Relaxed structures: Fm-3m LaS(100) on R32 Ni3S2(10-11)

1 cell of LaS(100) on 1 of Ni3S2(10-11), with [01-1] along [1-10-1]; the film is strained by −2.6% and −3.5% in the plane and +1.1% along its normal. The learned potential PET-MAD placed the film on the substrate, for up to three pairs of terminations. DFT then relaxed up to 6 Å on each side of the interface, with the rest of the substrate held and the rest of the film rigid, and the same atoms of each slab alone.

The interface (4 La, 9 Ni and 10 S atoms), relaxed in r2SCAN+rVV10:
23
Lattice="4.0214 0 0 0.039 4.0212 0 0 0 35.84" pbc="T T F"
S 1.015 1.051 6.924
Ni 3.016 0.219 7.057
Ni 1.098 3.072 7.917
S 3.122 3.098 8.947
Ni 0.121 1.109 9.014
Ni 3.055 0.044 10.947
S 1.067 1.042 10.992
Ni 1.094 3.034 11.971
Ni 0.048 1.053 12.993
S 3.094 3.057 12.959
Ni 2.968 0.036 14.93
S 0.998 1.034 14.993
Ni 1.047 3.035 16.082
Ni 3.938 1.079 16.959
S 3.039 3.103 17.109
La 0.915 3.105 19.32
S 2.905 1.101 20.099
S 0.921 3.111 22.77
La 2.913 1.101 22.943
S 2.909 1.099 25.831
La 0.919 3.109 25.836
La 2.909 1.1 28.668
S 0.919 3.112 28.934

The strained slab of Fm-3m LaS(100) alone (4 La and 4 S atoms), relaxed in r2SCAN+rVV10:
8
Lattice="4.0214 0 0 0.039 4.0212 0 0 0 22.4" pbc="T T F"
S 2.914 1.096 6.651
La 0.923 3.107 6.95
La 2.913 1.094 9.748
S 0.922 3.104 9.761
S 2.911 1.093 12.664
La 0.921 3.102 12.669
La 2.911 1.094 15.502
S 0.921 3.105 15.768
